Relaxed structures from a DFT study of Sc(N(CH3)2)3 adsorbed on Al/Sc-terminated Al3Sc(111)

They can include metastable forms and reference structures, such as a clean host or a free molecule. Learned potentials proposed many of the starting structures, and made any amorphous part.

A slab (Al84C6H18N3Sc29), relaxed in rev-vdW-DF2 with the first 56 atoms held:
140
Lattice="15.3199 0 0 -7.66 13.2674 0 0 0 25" pbc="T T F"
Sc 0 0 6
Al 7.66 0 6
Al 2.736 0.948 6
Al 10.396 0.948 6
Sc 5.471 1.895 6
Al 13.131 1.895 6
Al 0.547 2.843 6
Al 8.207 2.843 6
Al 3.283 3.791 6
Sc 10.943 3.791 6
Al -1.641 4.738 6
Al 6.019 4.738 6
Sc 1.094 5.686 6
Al 8.754 5.686 6
Al -3.83 6.634 6
Al 3.83 6.634 6
Al -1.094 7.581 6
Sc 6.566 7.581 6
Al 1.641 8.529 6
Al 9.301 8.529 6
Sc -3.283 9.477 6
Al 4.377 9.477 6
Al -0.547 10.424 6
Al 7.113 10.424 6
Al -5.471 11.372 6
Sc 2.189 11.372 6
Al -2.736 12.32 6
Al 4.924 12.32 6
Al 6.019 0.316 8.364
Al 13.678 0.316 8.364
Al 1.094 1.264 8.364
Sc 8.754 1.264 8.364
Al 3.83 2.211 8.364
Al 11.49 2.211 8.364
Sc -1.094 3.159 8.364
Al 6.566 3.159 8.364
Al 1.641 4.107 8.364
Al 9.301 4.107 8.364
Sc 4.377 5.054 8.364
Al 12.037 5.054 8.364
Al -0.547 6.002 8.364
Al 7.113 6.002 8.364
Al 2.189 6.95 8.364
Sc 9.848 6.95 8.364
Al -2.736 7.897 8.364
Al 4.924 7.897 8.364
Sc 0 8.845 8.364
Al 7.66 8.845 8.364
Al -4.924 9.793 8.364
Al 2.736 9.793 8.364
Al -2.189 10.74 8.364
Sc 5.471 10.74 8.364
Al 0.547 11.688 8.364
Al 8.207 11.688 8.364
Sc -4.377 12.636 8.364
Al 3.283 12.636 8.364
Sc 12.038 0.634 10.726
Sc 2.204 2.546 10.696
Sc 7.642 4.43 10.696
Sc -2.163 6.354 10.7
Sc 3.291 8.198 10.695
Sc 8.772 10.073 10.699
Sc -1.133 12.011 10.702
Al 4.324 0.607 10.785
Al -0.51 1.579 10.796
Al 7.151 1.574 10.781
Al 9.834 2.563 10.797
Al 4.91 3.502 10.766
Al 12.583 3.516 10.797
Al -0.022 4.403 10.78
Al 2.771 5.374 10.769
Al 5.457 6.294 10.769
Al 8.262 7.235 10.785
Al 0.553 7.327 10.781
Al -4.386 8.174 10.793
Al -1.595 9.175 10.794
Al 6.011 9.194 10.778
Al 3.815 11.031 10.796
Al -3.86 11.087 10.791
Al 6.604 11.992 10.797
Al 1.614 12.928 10.795
Al 10.407 5.364 10.866
Al 1.098 10.122 10.87
Al -6.025 12.951 10.87
Al 10.192 0.992 12.966
Al 13.269 2.058 12.968
Al 4.997 12.13 12.967
Sc 5.428 1.901 13.061
Sc 1.121 5.73 13.06
Sc 6.588 7.545 13.062
Sc -3.28 9.481 13.084
Al 7.592 0.032 13.182
Al 8.139 2.842 13.184
Al 0.581 2.912 13.184
Al -1.583 4.793 13.177
Al 4.42 9.423 13.186
Al 7.127 10.357 13.178
Al 2.699 0.942 13.273
Al 3.286 3.82 13.259
Al 6 4.734 13.26
Al 8.784 5.664 13.275
Al -3.819 6.62 13.276
Al 3.849 6.626 13.257
Al -1.061 7.631 13.254
Al 9.325 8.487 13.253
Al 1.655 8.574 13.275
Al -0.532 10.445 13.278
Al -5.49 11.381 13.279
Al -2.786 12.331 13.252
Sc 15.152 0.036 13.537
Sc 11.003 3.633 13.533
Sc 2.303 11.509 13.532
Sc 12.038 0.639 15.16
N 14.233 0.221 15.626
N 11.3 2.75 15.625
N 2.919 12.213 15.621
H 8.82 0.13 15.864
H 9.261 2.17 15.858
H -0.572 2.278 15.858
H -2.116 3.684 15.866
H 4.441 10.737 15.855
H 6.432 11.373 15.867
C -0.486 1.326 16.4
C 10.044 2.719 16.399
C 12.253 3.567 16.403
C 3.574 11.14 16.396
C 6.806 12.255 16.404
C 1.736 12.63 16.4
H 0.591 1.148 16.585
H 9.66 3.742 16.584
H 11.851 4.583 16.587
H 2.881 10.297 16.582
H 1.056 11.775 16.585
H 7.887 12.097 16.589
H 14.356 1.442 17.396
H 10.181 2.248 17.396
H 12.463 3.124 17.399
H 3.913 11.496 17.393
H 6.317 12.294 17.4
H 2.016 13.034 17.397

A slab (Al84C6H18N3Sc29), relaxed in rev-vdW-DF2 with the first 56 atoms held:
140
Lattice="15.3199 0 0 -7.66 13.2674 0 0 0 25" pbc="T T F"
Sc 0 0 6
Al 7.66 0 6
Al 2.736 0.948 6
Al 10.396 0.948 6
Sc 5.471 1.895 6
Al 13.131 1.895 6
Al 0.547 2.843 6
Al 8.207 2.843 6
Al 3.283 3.791 6
Sc 10.943 3.791 6
Al -1.641 4.738 6
Al 6.019 4.738 6
Sc 1.094 5.686 6
Al 8.754 5.686 6
Al -3.83 6.634 6
Al 3.83 6.634 6
Al -1.094 7.581 6
Sc 6.566 7.581 6
Al 1.641 8.529 6
Al 9.301 8.529 6
Sc -3.283 9.477 6
Al 4.377 9.477 6
Al -0.547 10.424 6
Al 7.113 10.424 6
Al -5.471 11.372 6
Sc 2.189 11.372 6
Al -2.736 12.32 6
Al 4.924 12.32 6
Al 6.019 0.316 8.364
Al 13.678 0.316 8.364
Al 1.094 1.264 8.364
Sc 8.754 1.264 8.364
Al 3.83 2.211 8.364
Al 11.49 2.211 8.364
Sc -1.094 3.159 8.364
Al 6.566 3.159 8.364
Al 1.641 4.107 8.364
Al 9.301 4.107 8.364
Sc 4.377 5.054 8.364
Al 12.037 5.054 8.364
Al -0.547 6.002 8.364
Al 7.113 6.002 8.364
Al 2.189 6.95 8.364
Sc 9.848 6.95 8.364
Al -2.736 7.897 8.364
Al 4.924 7.897 8.364
Sc 0 8.845 8.364
Al 7.66 8.845 8.364
Al -4.924 9.793 8.364
Al 2.736 9.793 8.364
Al -2.189 10.74 8.364
Sc 5.471 10.74 8.364
Al 0.547 11.688 8.364
Al 8.207 11.688 8.364
Sc -4.377 12.636 8.364
Al 3.283 12.636 8.364
Sc 12.047 0.623 10.704
Sc 2.201 2.509 10.716
Sc 7.637 4.424 10.698
Sc -2.185 6.321 10.689
Sc 3.29 8.221 10.714
Sc 8.738 10.12 10.696
Sc -1.072 12.029 10.708
Al 4.365 0.594 10.793
Al -0.553 1.612 10.781
Al 7.165 1.586 10.791
Al 4.91 3.497 10.781
Al 12.591 3.465 10.837
Al 0.004 4.398 10.785
Al 10.379 5.335 10.776
Al 2.753 5.365 10.809
Al 5.438 6.295 10.774
Al 0.558 7.29 10.783
Al 8.251 7.26 10.77
Al -4.379 8.259 10.776
Al -1.628 9.18 10.837
Al 6.003 9.191 10.765
Al 1.074 10.089 10.783
Al 3.866 11.057 10.774
Al 6.551 11.985 10.773
Al -5.962 12.93 10.789
Al 1.649 13.005 10.782
Al 9.858 2.537 10.868
Al -3.818 11.052 10.863
Al 11.311 6.675 12.904
Sc 5.487 1.892 13.078
Al -1.542 4.656 13.093
Al -0.968 7.632 13.095
Sc 6.54 7.591 13.051
Sc 2.212 11.4 13.068
Sc -7.639 13.248 13.068
Al 13.184 1.876 13.198
Al 0.558 2.803 13.215
Sc 1.104 5.687 13.206
Al 8.695 5.728 13.167
Al 9.236 8.523 13.165
Al 1.663 8.574 13.22
Al -0.492 10.443 13.192
Al 7.695 0.035 13.256
Al 2.765 0.913 13.261
Al 10.405 0.98 13.271
Al 8.224 2.852 13.266
Al 3.314 3.792 13.26
Al 6.001 4.743 13.255
Al 3.846 6.617 13.251
Al 4.389 9.504 13.262
Al 7.095 10.431 13.259
Al -5.449 11.366 13.263
Al -2.73 12.308 13.269
Al 4.942 12.316 13.259
Sc 11.033 3.925 13.539
Sc -3.244 9.333 13.534
Sc -2.528 6.394 15.315
H 0.713 4.826 15.407
H 1.095 6.615 15.448
N 11.439 4.619 15.66
N -3.129 8.545 15.659
H 9.698 5.827 15.889
H 10.124 8.078 15.893
H 13.064 3.269 15.955
C 0.592 5.774 16.001
H -1.117 9.189 15.952
N -0.786 6.055 16.284
C 12.113 3.553 16.431
C 10.24 5.026 16.414
C -4.394 8.627 16.411
C -2.107 9.293 16.421
H 11.483 2.644 16.513
H -4.739 9.673 16.531
H -2.348 10.374 16.48
H 9.53 4.186 16.551
H 1.208 5.62 16.905
H 10.501 5.389 17.433
H -4.289 8.208 17.435
H 12.335 3.882 17.466
H -2.032 8.927 17.464
C -1.109 6.151 17.695
H -2.193 6.369 17.831
H -0.571 6.971 18.213
H -0.919 5.211 18.252

A slab (Al84C6H18N3Sc29), relaxed in rev-vdW-DF2 with the first 56 atoms held:
140
Lattice="15.3199 0 0 -7.66 13.2674 0 0 0 25" pbc="T T F"
Sc 0 0 6
Al 7.66 0 6
Al 2.736 0.948 6
Al 10.396 0.948 6
Sc 5.471 1.895 6
Al 13.131 1.895 6
Al 0.547 2.843 6
Al 8.207 2.843 6
Al 3.283 3.791 6
Sc 10.943 3.791 6
Al -1.641 4.738 6
Al 6.019 4.738 6
Sc 1.094 5.686 6
Al 8.754 5.686 6
Al -3.83 6.634 6
Al 3.83 6.634 6
Al -1.094 7.581 6
Sc 6.566 7.581 6
Al 1.641 8.529 6
Al 9.301 8.529 6
Sc -3.283 9.477 6
Al 4.377 9.477 6
Al -0.547 10.424 6
Al 7.113 10.424 6
Al -5.471 11.372 6
Sc 2.189 11.372 6
Al -2.736 12.32 6
Al 4.924 12.32 6
Al 6.019 0.316 8.364
Al 13.678 0.316 8.364
Al 1.094 1.264 8.364
Sc 8.754 1.264 8.364
Al 3.83 2.211 8.364
Al 11.49 2.211 8.364
Sc -1.094 3.159 8.364
Al 6.566 3.159 8.364
Al 1.641 4.107 8.364
Al 9.301 4.107 8.364
Sc 4.377 5.054 8.364
Al 12.037 5.054 8.364
Al -0.547 6.002 8.364
Al 7.113 6.002 8.364
Al 2.189 6.95 8.364
Sc 9.848 6.95 8.364
Al -2.736 7.897 8.364
Al 4.924 7.897 8.364
Sc 0 8.845 8.364
Al 7.66 8.845 8.364
Al -4.924 9.793 8.364
Al 2.736 9.793 8.364
Al -2.189 10.74 8.364
Sc 5.471 10.74 8.364
Al 0.547 11.688 8.364
Al 8.207 11.688 8.364
Sc -4.377 12.636 8.364
Al 3.283 12.636 8.364
Sc 12.034 0.626 10.709
Al -0.559 1.584 10.735
Al -0.016 4.419 10.736
Sc 7.646 4.424 10.718
Sc -2.175 6.342 10.684
Sc 3.289 8.214 10.726
Sc 8.76 10.101 10.728
Sc -1.095 12.015 10.723
Al 4.351 0.617 10.781
Al 7.157 1.579 10.791
Sc 2.153 2.534 10.807
Al 9.842 2.538 10.833
Al 4.902 3.498 10.777
Al 12.578 3.482 10.792
Al 2.767 5.365 10.779
Al 10.404 5.364 10.844
Al 5.449 6.295 10.782
Al 8.256 7.248 10.787
Al 0.554 7.311 10.755
Al -4.396 8.183 10.783
Al -1.607 9.175 10.769
Al 6.015 9.181 10.777
Al 1.077 10.092 10.779
Al 3.867 11.042 10.778
Al -3.838 11.087 10.778
Al 6.546 11.961 10.767
Al -5.988 12.945 10.771
Al 1.629 12.98 10.769
Al 13.224 1.876 13.038
Al -1.586 4.815 13.022
Sc 1.105 5.706 13.045
Sc 5.474 1.899 13.075
Sc 6.579 7.579 13.069
Sc -3.271 9.48 13.065
Sc 2.193 11.365 13.064
Sc -7.646 13.241 13.051
Al 2.763 0.88 13.229
Al 10.346 0.897 13.151
Al 8.77 5.702 13.233
Al -3.805 6.66 13.22
Al -1.063 7.636 13.202
Al 4.935 12.289 13.24
Al 7.667 0.016 13.268
Al 8.208 2.818 13.255
Al 3.31 3.851 13.263
Al 6.007 4.746 13.265
Al 3.843 6.634 13.266
Al 1.63 8.539 13.265
Al 9.324 8.496 13.259
Al 4.402 9.49 13.264
Al -0.535 10.42 13.263
Al 7.103 10.423 13.269
Al -5.453 11.368 13.26
Al -2.746 12.323 13.268
Sc 11.027 3.748 13.447
Al 0.531 2.85 13.641
H 14.64 0.693 15.476
N 0.246 2.608 15.633
N 11.495 3.431 15.636
Sc -1.669 3.837 15.631
H 12.161 1.411 15.786
H 1.063 0.644 15.95
H 10.704 5.375 15.979
C 0.114 1.204 16.061
H -1.597 7.194 16.116
H 1.4 4.307 16.193
H 10.474 1.643 16.268
C 11.475 2.118 16.292
H 2.287 2.757 16.275
C 1.305 3.241 16.447
H 9.608 4.043 16.45
C 10.667 4.366 16.419
N -1.446 5.283 16.963
H -0.185 1.131 17.126
C -1.493 6.718 17.103
H 11.763 2.19 17.365
H 1.079 3.159 17.526
H 11.024 4.447 17.466
H -0.573 7.12 17.576
H -2.352 7.043 17.729
H -1.364 3.488 18.093
C -1.35 4.596 18.233
H -0.409 4.818 18.778
H -2.196 4.832 18.913

A slab (Al84C6H18N3Sc29), relaxed in rev-vdW-DF2 with the first 56 atoms held:
140
Lattice="15.3199 0 0 -7.66 13.2674 0 0 0 25" pbc="T T F"
Sc 0 0 6
Al 7.66 0 6
Al 2.736 0.948 6
Al 10.396 0.948 6
Sc 5.471 1.895 6
Al 13.131 1.895 6
Al 0.547 2.843 6
Al 8.207 2.843 6
Al 3.283 3.791 6
Sc 10.943 3.791 6
Al -1.641 4.738 6
Al 6.019 4.738 6
Sc 1.094 5.686 6
Al 8.754 5.686 6
Al -3.83 6.634 6
Al 3.83 6.634 6
Al -1.094 7.581 6
Sc 6.566 7.581 6
Al 1.641 8.529 6
Al 9.301 8.529 6
Sc -3.283 9.477 6
Al 4.377 9.477 6
Al -0.547 10.424 6
Al 7.113 10.424 6
Al -5.471 11.372 6
Sc 2.189 11.372 6
Al -2.736 12.32 6
Al 4.924 12.32 6
Al 6.019 0.316 8.364
Al 13.678 0.316 8.364
Al 1.094 1.264 8.364
Sc 8.754 1.264 8.364
Al 3.83 2.211 8.364
Al 11.49 2.211 8.364
Sc -1.094 3.159 8.364
Al 6.566 3.159 8.364
Al 1.641 4.107 8.364
Al 9.301 4.107 8.364
Sc 4.377 5.054 8.364
Al 12.037 5.054 8.364
Al -0.547 6.002 8.364
Al 7.113 6.002 8.364
Al 2.189 6.95 8.364
Sc 9.848 6.95 8.364
Al -2.736 7.897 8.364
Al 4.924 7.897 8.364
Sc 0 8.845 8.364
Al 7.66 8.845 8.364
Al -4.924 9.793 8.364
Al 2.736 9.793 8.364
Al -2.189 10.74 8.364
Sc 5.471 10.74 8.364
Al 0.547 11.688 8.364
Al 8.207 11.688 8.364
Sc -4.377 12.636 8.364
Al 3.283 12.636 8.364
Sc 12.067 0.631 10.658
Sc 2.175 2.535 10.722
Sc 7.652 4.451 10.659
Sc -2.175 6.332 10.723
Sc 3.288 8.199 10.721
Sc 8.755 10.11 10.728
Sc -1.111 11.985 10.658
Al -0.548 1.617 10.773
Al 7.094 1.586 10.761
Al 9.867 2.549 10.761
Al -0.033 4.401 10.798
Al 2.78 5.356 10.798
Al 5.443 6.301 10.774
Al 0.546 7.307 10.794
Al 8.246 7.273 10.778
Al -4.403 8.175 10.792
Al -1.604 9.148 10.775
Al 5.997 9.206 10.789
Al -3.848 11.082 10.774
Al 6.554 11.975 10.778
Al 1.652 12.93 10.761
Al -5.963 12.951 10.793
Al 4.37 0.649 10.856
Al 4.912 3.467 10.853
Al 12.59 3.496 10.856
Al 10.415 5.374 10.854
Al 1.112 10.101 10.856
Al 3.827 11.044 10.856
Al 10.424 0.946 12.937
Al 8.203 2.872 12.935
Al -0.016 13.252 12.936
Sc 0.029 0.007 13.071
Sc 1.097 5.69 13.088
Sc 6.554 7.607 13.07
Sc -3.291 9.458 13.069
Al 13.198 1.887 13.167
Al 6.001 4.806 13.167
Al 8.729 5.75 13.169
Al -0.588 10.381 13.167
Al -2.769 12.274 13.167
Al 4.988 12.32 13.169
Al 2.772 0.949 13.303
Al 0.542 2.859 13.261
Al 3.31 3.797 13.305
Al -1.654 4.722 13.301
Al 3.827 6.626 13.262
Al 11.473 6.611 13.3
Al -1.078 7.59 13.262
Al 9.308 8.514 13.267
Al 1.635 8.557 13.302
Al 4.365 9.514 13.302
Al 7.096 10.437 13.267
Al -5.454 11.393 13.268
Sc 5.635 1.872 13.576
Sc 10.839 3.67 13.576
Sc 2.134 11.531 13.583
Sc 8.755 1.271 15.261
N 6.559 1.707 15.672
N 10.23 2.955 15.672
N 1.815 12.418 15.676
H 11.94 1.699 15.877
H 6.79 3.816 15.874
H 8.787 4.509 15.896
H -0.126 11.561 15.874
H -1.724 12.948 15.898
H 3.881 12.892 15.903
C 5.892 0.637 16.44
C 11.412 2.493 16.425
C 6.371 2.962 16.425
C 9.64 4.072 16.436
C 0.823 11.623 16.425
C 3.075 12.374 16.443
H 4.823 0.87 16.612
H 5.296 3.174 16.595
H 12.134 3.318 16.589
H 10.377 4.883 16.6
H 1.178 10.586 16.59
H 3.409 11.331 16.612
H 6.35 0.492 17.442
H 11.143 2.105 17.431
H 6.847 2.924 17.428
H 9.29 3.754 17.441
H 0.617 12.05 17.43
H 2.971 12.839 17.447
